Relaxed structures: Fm-3m SrTe(100) on P-3m1 Pr2O3(0001)

3 cells of SrTe(100) on 5 of Pr2O3(0001), with [001] along [1-100]; the film is strained by +0.7% and −3.1% in the plane and +0.6% along its normal. The learned potential PET-MAD placed the film on the substrate, for up to three pairs of terminations. DFT then relaxed up to 6 Å on each side of the interface, with the rest of the substrate held and the rest of the film rigid, and the same atoms of each slab alone.

The interface (45 O, 30 Pr, 18 Sr and 18 Te atoms), relaxed in r2SCAN+rVV10:
111
Lattice="0 6.7234 0 -9.7045 -3.3617 0 0 0 50.4" pbc="T T F"
O -5.823 -1.123 7.131
O -7.764 2.239 7.131
O -3.883 2.239 7.131
O -0.001 2.239 7.131
O -1.942 5.6 7.131
Pr -7.766 -2.245 7.788
Pr -5.825 1.116 7.788
Pr -1.943 1.116 7.788
Pr -3.884 4.478 7.788
Pr -0.002 4.478 7.788
O -9.701 -3.355 9.341
O -7.761 0.006 9.341
O -3.879 0.006 9.341
O -5.82 3.368 9.341
O -1.938 3.368 9.341
Pr -5.825 -1.122 10.855
Pr -7.766 2.24 10.855
Pr -3.884 2.239 10.855
Pr -0.002 2.24 10.855
Pr -1.943 5.601 10.855
O -7.762 -2.24 11.538
O -9.703 1.121 11.538
O -5.821 1.121 11.538
O -1.939 1.121 11.538
O -3.88 4.483 11.538
O -5.823 -1.121 13.33
O -7.764 2.241 13.33
O -3.882 2.241 13.33
O 0 2.241 13.33
O -1.941 5.603 13.33
Pr -7.764 -2.241 13.979
Pr -5.823 1.121 13.979
Pr -1.941 1.121 13.979
Pr -3.882 4.482 13.979
Pr 0 4.482 13.979
O -7.764 0 15.466
O -3.882 0 15.466
O 0 0 15.466
O -5.823 3.362 15.466
O -1.941 3.362 15.466
Pr -5.823 -1.121 16.953
Pr -7.764 2.241 16.953
Pr -3.882 2.241 16.953
Pr 0 2.241 16.953
Pr -1.941 5.603 16.953
O -7.764 -2.241 17.602
O -5.823 1.121 17.602
O -1.941 1.121 17.602
O -3.882 4.482 17.602
O 0 4.482 17.602
O -9.65 -1.16 19.335
O -7.818 2.201 19.337
O -5.887 -1.142 19.448
O -3.882 2.361 19.433
O -1.877 5.58 19.445
Pr -5.838 1.149 20.008
Pr -1.923 1.148 20.008
Pr -3.881 4.624 20.038
Pr -7.793 -2.341 20.079
Pr -9.676 1.02 20.079
O -3.878 0.275 21.273
O -6.22 3.1 21.628
O -1.546 3.098 21.628
O -7.749 -0.105 21.765
O -0.024 6.627 21.763
O -3.882 4.519 22.448
Pr -3.88 2.193 22.693
Pr -5.889 -1.181 23.01
Pr -1.876 5.546 23.013
Pr -7.67 2.076 23.325
Pr -0.091 2.076 23.324
O -5.545 0.997 23.762
O -2.222 0.999 23.772
O -7.632 -2.358 24.054
O -0.129 4.368 24.052
Te -3.876 4.394 25.834
Sr -3.872 0.994 26.028
Sr -7.178 -2.276 26.5
Sr -0.573 4.448 26.5
Te -7.108 1.112 26.598
Te -0.641 1.113 26.6
Te -3.874 1.06 29.672
Te -7.087 -2.277 29.843
Sr -7.103 1.085 29.848
Sr -0.645 1.085 29.849
Sr -3.874 4.422 29.767
Te -0.661 4.447 29.843
Sr -7.108 -2.293 33.153
Te -7.108 1.069 33.153
Sr -3.873 1.069 33.153
Te -0.638 1.069 33.153
Te -3.873 4.431 33.153
Sr -0.638 4.431 33.153
Te -7.108 -2.293 36.512
Sr -7.108 1.069 36.512
Te -3.873 1.069 36.512
Sr -0.638 1.069 36.512
Sr -3.873 4.431 36.512
Te -0.638 4.431 36.512
Te -7.104 1.074 39.827
Te -0.634 1.074 39.827
Te -3.869 4.436 39.827
Sr -7.104 -2.288 39.873
Sr -3.869 1.074 39.873
Sr -0.634 4.435 39.873
Sr -7.105 1.073 43.093
Sr -0.635 1.073 43.093
Sr -3.87 4.435 43.093
Te -7.105 -2.287 43.228
Te -3.87 1.075 43.228
Te -0.635 4.437 43.228

The strained slab of Fm-3m SrTe(100) alone (18 Sr and 18 Te atoms), relaxed in r2SCAN+rVV10:
36
Lattice="0 6.7234 0 -9.7045 -3.3617 0 0 0 30.24" pbc="T T F"
Te -7.104 1.031 6.725
Te -0.635 1.031 6.725
Te -3.87 4.393 6.725
Sr -7.104 -2.333 6.86
Sr -3.869 1.028 6.86
Sr -0.635 4.39 6.86
Te -7.105 -2.332 10.125
Sr -7.105 1.027 10.08
Te -3.87 1.029 10.125
Sr -0.635 1.027 10.08
Sr -3.87 4.389 10.08
Te -0.635 4.391 10.125
Sr -7.107 -2.337 13.44
Te -7.107 1.025 13.44
Sr -3.872 1.025 13.44
Te -0.637 1.025 13.44
Te -3.872 4.387 13.44
Sr -0.637 4.387 13.44
Te -7.107 -2.337 16.799
Sr -7.107 1.025 16.799
Te -3.872 1.025 16.799
Sr -0.637 1.025 16.799
Sr -3.872 4.387 16.799
Te -0.637 4.387 16.799
Te -7.102 1.03 20.114
Te -0.633 1.03 20.114
Te -3.868 4.392 20.114
Sr -7.103 -2.332 20.16
Sr -3.868 1.03 20.16
Sr -0.633 4.391 20.16
Sr -7.104 1.029 23.38
Sr -0.634 1.029 23.38
Sr -3.869 4.391 23.38
Te -7.104 -2.33 23.515
Te -3.869 1.031 23.515
Te -0.634 4.393 23.515
